Relaxed structures from a DFT study of C2H4 adsorbed on Si0.5Ge0.5(100)-(2×1), with one Cl on each dimer atom

They can include metastable forms and reference structures, such as a clean host or a free molecule. Learned potentials proposed many of the starting structures, and made any amorphous part.

A slab (C2Cl8Ge28H20Si28), relaxed in r2SCAN+rVV10 with the first 32 atoms held:
86
Lattice="11.0667 0 0 0 11.0667 0 0 0 32" pbc="T T F"
H 3.596 0.844 5.008
H 9.13 0.837 5.006
H 4.705 1.918 5.013
H 10.255 1.961 5.027
H 0.814 3.579 5.035
H 6.37 3.603 5.013
H 1.926 4.693 5.019
H 7.489 4.716 5.039
H 9.122 6.337 5.039
H 3.593 6.367 5
H 4.722 7.495 5.027
H 10.248 7.492 5.04
H 0.82 9.111 5.042
H 6.348 9.117 5.04
H 1.931 10.231 5.012
H 7.464 10.232 5.009
Ge 2.767 0 5.954
Ge 8.3 0 5.954
Si 0 2.767 5.954
Ge 5.533 2.767 5.954
Ge 2.767 5.533 5.954
Si 8.3 5.533 5.954
Si 0 8.3 5.954
Si 5.533 8.3 5.954
Si 1.383 1.383 7.337
Ge 6.917 1.383 7.337
Si 4.15 4.15 7.337
Ge 9.683 4.15 7.337
Si 1.383 6.917 7.337
Si 6.917 6.917 7.337
Ge 4.15 9.683 7.337
Ge 9.683 9.683 7.337
Si 2.725 2.804 8.668
Si 0.047 5.513 8.697
Ge 5.537 5.533 8.717
Ge 2.753 8.28 8.735
Si 8.258 8.301 8.682
Si 5.546 11.048 8.709
Ge 0.001 0.043 8.757
Ge 8.331 2.743 8.779
Ge 4.114 1.382 9.986
Ge 9.66 6.896 9.986
Si 1.366 4.126 10.12
Si 6.937 4.163 10.061
Si 1.4 9.702 10.059
Si 9.714 1.4 10.215
Ge 4.163 6.922 10.208
Ge 6.904 9.665 10.156
Ge 5.537 2.773 11.368
Si 8.28 5.54 11.374
Ge 11.054 8.32 11.363
Si 2.769 11.056 11.375
Si 0.034 2.765 11.564
Ge 2.729 5.491 11.588
Si 5.537 8.307 11.628
Ge 8.337 11.06 11.612
Si 1.433 1.296 12.823
Si 6.969 6.846 12.846
Si 4.103 9.767 12.846
Ge 6.833 1.415 12.926
Ge 4.218 4.098 12.932
Ge 9.654 4.228 12.861
Ge 1.295 6.964 12.916
Si 9.774 9.628 12.892
Si 5.013 0.446 14.125
Ge 3.268 2.182 14.111
Ge 7.76 3.326 14.131
Si 6.037 5.095 14.122
Si 10.549 6.036 14.145
Ge 8.814 7.779 14.084
Ge 2.246 8.88 14.091
Si 0.479 10.608 14.078
Cl 11.042 0.061 15.993
Cl 5.554 5.627 16.038
Cl 5.491 10.999 16.048
Cl 2.716 2.684 16.14
Cl 11.01 5.541 16.074
Cl 8.263 8.314 16.108
Cl 2.747 8.394 16.139
Cl 8.273 2.841 16.174
H 8.214 11.018 17.439
C 8.423 0.03 18.5
H 9.831 9.534 18.543
H 7.884 0.797 19.044
C 9.296 10.298 19.095
H 9.511 10.376 20.154

A slab (C2Cl8Ge28H20Si28), relaxed in r2SCAN+rVV10 with the first 32 atoms held:
86
Lattice="11.0667 0 0 0 11.0667 0 0 0 32" pbc="T T F"
H 3.596 0.844 5.008
H 9.13 0.837 5.006
H 4.705 1.918 5.013
H 10.255 1.961 5.027
H 0.814 3.579 5.035
H 6.37 3.603 5.013
H 1.926 4.693 5.019
H 7.489 4.716 5.039
H 9.122 6.337 5.039
H 3.593 6.367 5
H 4.722 7.495 5.027
H 10.248 7.492 5.04
H 0.82 9.111 5.042
H 6.348 9.117 5.04
H 1.931 10.231 5.012
H 7.464 10.232 5.009
Ge 2.767 0 5.954
Ge 8.3 0 5.954
Si 0 2.767 5.954
Ge 5.533 2.767 5.954
Ge 2.767 5.533 5.954
Si 8.3 5.533 5.954
Si 0 8.3 5.954
Si 5.533 8.3 5.954
Si 1.383 1.383 7.337
Ge 6.917 1.383 7.337
Si 4.15 4.15 7.337
Ge 9.683 4.15 7.337
Si 1.383 6.917 7.337
Si 6.917 6.917 7.337
Ge 4.15 9.683 7.337
Ge 9.683 9.683 7.337
Si 2.725 2.805 8.668
Si 0.046 5.514 8.697
Ge 5.537 5.533 8.717
Ge 2.753 8.281 8.735
Si 8.258 8.301 8.682
Si 5.546 11.048 8.709
Ge 0.001 0.044 8.757
Ge 8.331 2.743 8.779
Ge 4.114 1.383 9.986
Ge 9.66 6.897 9.987
Si 1.365 4.126 10.12
Si 6.937 4.164 10.061
Si 1.4 9.702 10.059
Si 9.714 1.401 10.215
Ge 4.163 6.923 10.208
Ge 6.904 9.665 10.156
Ge 5.537 2.775 11.366
Si 8.28 5.541 11.374
Ge 11.053 8.322 11.365
Si 2.769 11.057 11.376
Si 0.034 2.766 11.565
Ge 2.728 5.492 11.588
Si 5.537 8.307 11.629
Ge 8.337 11.061 11.612
Si 1.433 1.297 12.824
Si 6.968 6.846 12.846
Si 4.103 9.768 12.847
Ge 6.833 1.416 12.924
Ge 4.218 4.099 12.931
Ge 9.653 4.229 12.862
Ge 1.294 6.964 12.917
Si 9.772 9.629 12.894
Si 5.014 0.449 14.125
Ge 3.268 2.184 14.11
Ge 7.759 3.327 14.131
Si 6.036 5.095 14.122
Si 10.549 6.037 14.147
Ge 8.812 7.78 14.087
Ge 2.247 8.88 14.092
Si 0.479 10.608 14.079
Cl 11.048 0.068 15.994
Cl 5.555 5.628 16.039
Cl 5.502 11.012 16.047
Cl 2.719 2.687 16.14
Cl 11.011 5.542 16.076
Cl 8.256 8.316 16.109
Cl 2.758 8.391 16.137
Cl 8.27 2.848 16.176
H 5.549 8.371 17.483
C 5.488 8.222 18.554
H 7.066 6.831 18.651
H 4.726 8.784 19.082
C 6.306 7.39 19.184
H 6.248 7.236 20.255

A slab (C2Cl8Ge28H20Si28), relaxed in r2SCAN+rVV10 with the first 32 atoms held:
86
Lattice="11.0667 0 0 0 11.0667 0 0 0 32" pbc="T T F"
H 3.596 0.844 5.008
H 9.13 0.837 5.006
H 4.705 1.918 5.013
H 10.255 1.961 5.027
H 0.814 3.579 5.035
H 6.37 3.603 5.013
H 1.926 4.693 5.019
H 7.489 4.716 5.039
H 9.122 6.337 5.039
H 3.593 6.367 5
H 4.722 7.495 5.027
H 10.248 7.492 5.04
H 0.82 9.111 5.042
H 6.348 9.117 5.04
H 1.931 10.231 5.012
H 7.464 10.232 5.009
Ge 2.767 0 5.954
Ge 8.3 0 5.954
Si 0 2.767 5.954
Ge 5.533 2.767 5.954
Ge 2.767 5.533 5.954
Si 8.3 5.533 5.954
Si 0 8.3 5.954
Si 5.533 8.3 5.954
Si 1.383 1.383 7.337
Ge 6.917 1.383 7.337
Si 4.15 4.15 7.337
Ge 9.683 4.15 7.337
Si 1.383 6.917 7.337
Si 6.917 6.917 7.337
Ge 4.15 9.683 7.337
Ge 9.683 9.683 7.337
Si 2.725 2.805 8.668
Si 0.046 5.514 8.697
Ge 5.536 5.533 8.717
Ge 2.752 8.281 8.736
Si 8.258 8.301 8.682
Si 5.546 11.048 8.709
Ge 0.001 0.044 8.757
Ge 8.331 2.744 8.779
Ge 4.113 1.382 9.986
Ge 9.659 6.897 9.988
Si 1.365 4.126 10.12
Si 6.936 4.164 10.061
Si 1.399 9.702 10.06
Si 9.714 1.401 10.216
Ge 4.162 6.923 10.209
Ge 6.903 9.665 10.156
Ge 5.537 2.773 11.366
Si 8.278 5.541 11.375
Ge 11.053 8.321 11.366
Si 2.768 11.057 11.376
Si 0.034 2.767 11.565
Ge 2.728 5.491 11.589
Si 5.536 8.307 11.63
Ge 8.336 11.061 11.612
Si 1.433 1.298 12.824
Si 6.967 6.847 12.848
Si 4.103 9.768 12.847
Ge 6.832 1.415 12.926
Ge 4.22 4.099 12.93
Ge 9.652 4.228 12.861
Ge 1.294 6.963 12.919
Si 9.771 9.629 12.894
Si 5.013 0.447 14.128
Ge 3.269 2.185 14.111
Ge 7.759 3.326 14.131
Si 6.036 5.095 14.125
Si 10.546 6.037 14.146
Ge 8.811 7.781 14.088
Ge 2.244 8.881 14.091
Si 0.478 10.611 14.078
Cl 11.05 0.071 15.994
Cl 5.545 5.613 16.041
Cl 5.495 10.998 16.048
Cl 2.721 2.696 16.14
Cl 10.998 5.542 16.078
Cl 8.257 8.315 16.11
Cl 2.735 8.403 16.144
Cl 8.271 2.842 16.175
H 2.638 5.65 17.443
C 2.844 5.548 18.502
H 4.046 7.272 18.641
H 2.401 4.696 19.005
C 3.603 6.422 19.147
H 3.812 6.324 20.206

A slab (C2Cl8Ge28H20Si28), relaxed in r2SCAN+rVV10 with the first 32 atoms held:
86
Lattice="11.0667 0 0 0 11.0667 0 0 0 32" pbc="T T F"
H 3.596 0.844 5.008
H 9.13 0.837 5.006
H 4.705 1.918 5.013
H 10.255 1.961 5.027
H 0.814 3.579 5.035
H 6.37 3.603 5.013
H 1.926 4.693 5.019
H 7.489 4.716 5.039
H 9.122 6.337 5.039
H 3.593 6.367 5
H 4.722 7.495 5.027
H 10.248 7.492 5.04
H 0.82 9.111 5.042
H 6.348 9.117 5.04
H 1.931 10.231 5.012
H 7.464 10.232 5.009
Ge 2.767 0 5.954
Ge 8.3 0 5.954
Si 0 2.767 5.954
Ge 5.533 2.767 5.954
Ge 2.767 5.533 5.954
Si 8.3 5.533 5.954
Si 0 8.3 5.954
Si 5.533 8.3 5.954
Si 1.383 1.383 7.337
Ge 6.917 1.383 7.337
Si 4.15 4.15 7.337
Ge 9.683 4.15 7.337
Si 1.383 6.917 7.337
Si 6.917 6.917 7.337
Ge 4.15 9.683 7.337
Ge 9.683 9.683 7.337
Si 2.725 2.804 8.668
Si 0.047 5.514 8.697
Ge 5.536 5.533 8.716
Ge 2.753 8.281 8.735
Si 8.258 8.302 8.682
Si 5.546 11.048 8.709
Ge 0.001 0.044 8.756
Ge 8.331 2.743 8.779
Ge 4.114 1.383 9.987
Ge 9.66 6.898 9.986
Si 1.365 4.126 10.12
Si 6.936 4.163 10.06
Si 1.4 9.702 10.058
Si 9.714 1.401 10.215
Ge 4.163 6.923 10.208
Ge 6.904 9.665 10.156
Ge 5.537 2.774 11.367
Si 8.28 5.541 11.373
Ge 11.054 8.322 11.364
Si 2.768 11.057 11.376
Si 0.034 2.767 11.565
Ge 2.728 5.492 11.588
Si 5.536 8.308 11.628
Ge 8.337 11.062 11.612
Si 1.434 1.297 12.824
Si 6.968 6.847 12.845
Si 4.103 9.768 12.847
Ge 6.833 1.416 12.927
Ge 4.218 4.098 12.931
Ge 9.654 4.23 12.861
Ge 1.295 6.965 12.916
Si 9.772 9.63 12.892
Si 5.015 0.446 14.127
Ge 3.269 2.182 14.112
Ge 7.761 3.327 14.131
Si 6.037 5.095 14.12
Si 10.55 6.036 14.146
Ge 8.814 7.78 14.082
Ge 2.246 8.88 14.093
Si 0.479 10.609 14.078
Cl 11.046 0.071 15.992
Cl 5.556 5.627 16.038
Cl 5.498 10.998 16.047
Cl 2.717 2.689 16.14
Cl 10.994 5.55 16.078
Cl 8.261 8.315 16.105
Cl 2.748 8.394 16.14
Cl 8.268 2.86 16.18
H 8.161 5.735 17.841
H 9.844 7.33 18.649
C 8.518 5.71 18.864
C 9.426 6.571 19.301
H 8.095 4.949 19.51
H 9.785 6.551 20.323

A slab (C2Cl8Ge28H20Si28), relaxed in r2SCAN+rVV10 with the first 32 atoms held:
86
Lattice="11.0667 0 0 0 11.0667 0 0 0 32" pbc="T T F"
H 3.596 0.844 5.008
H 9.13 0.837 5.006
H 4.705 1.918 5.013
H 10.255 1.961 5.027
H 0.814 3.579 5.035
H 6.37 3.603 5.013
H 1.926 4.693 5.019
H 7.489 4.716 5.039
H 9.122 6.337 5.039
H 3.593 6.367 5
H 4.722 7.495 5.027
H 10.248 7.492 5.04
H 0.82 9.111 5.042
H 6.348 9.117 5.04
H 1.931 10.231 5.012
H 7.464 10.232 5.009
Ge 2.767 0 5.954
Ge 8.3 0 5.954
Si 0 2.767 5.954
Ge 5.533 2.767 5.954
Ge 2.767 5.533 5.954
Si 8.3 5.533 5.954
Si 0 8.3 5.954
Si 5.533 8.3 5.954
Si 1.383 1.383 7.337
Ge 6.917 1.383 7.337
Si 4.15 4.15 7.337
Ge 9.683 4.15 7.337
Si 1.383 6.917 7.337
Si 6.917 6.917 7.337
Ge 4.15 9.683 7.337
Ge 9.683 9.683 7.337
Ge 11.06 0.052 8.749
Si 2.727 2.796 8.663
Si 0.046 5.521 8.7
Ge 5.542 5.528 8.721
Ge 2.76 8.272 8.73
Si 8.26 8.295 8.68
Si 5.546 11.053 8.712
Ge 8.325 2.749 8.786
Ge 4.119 1.391 9.999
Ge 9.657 6.9 10.003
Si 1.399 9.704 10.026
Si 1.369 4.118 10.102
Si 6.935 4.166 10.085
Ge 6.908 9.661 10.145
Si 9.71 1.404 10.218
Ge 4.166 6.914 10.211
Ge 11.055 8.359 11.349
Ge 5.524 2.788 11.404
Si 8.284 5.542 11.406
Si 2.761 11.037 11.352
Si 0.038 2.774 11.554
Ge 2.735 5.462 11.575
Si 5.546 8.309 11.621
Ge 8.336 11.049 11.608
Si 1.462 1.302 12.77
Ge 1.258 6.932 12.824
Si 4.089 9.761 12.815
Ge 6.822 1.387 12.927
Ge 9.635 4.191 12.9
Si 6.976 6.869 12.869
Si 9.8 9.65 12.899
Ge 4.239 4.143 13.002
Si 4.986 0.425 14.117
Ge 3.272 2.195 14.093
Ge 7.696 3.295 14.14
Si 10.546 6.023 14.121
Ge 8.842 7.801 14.083
Ge 2.601 8.431 14.149
Si 6.106 5.122 14.179
Si 0.147 11.037 14.187
Cl 10.027 1.404 15.059
Cl 3.9 7.01 15.148
C 1.001 10.401 15.735
C 1.689 9.06 15.767
H 1.695 0.139 16
H 0.983 8.253 15.984
Cl 5.347 10.863 16.04
Cl 2.676 2.671 16.132
Cl 11.055 5.54 16.054
Cl 8.439 8.454 16.119
Cl 6.189 5.544 16.194
Cl 7.735 2.802 16.27
H 2.464 9.024 16.535
H 0.208 10.436 16.49
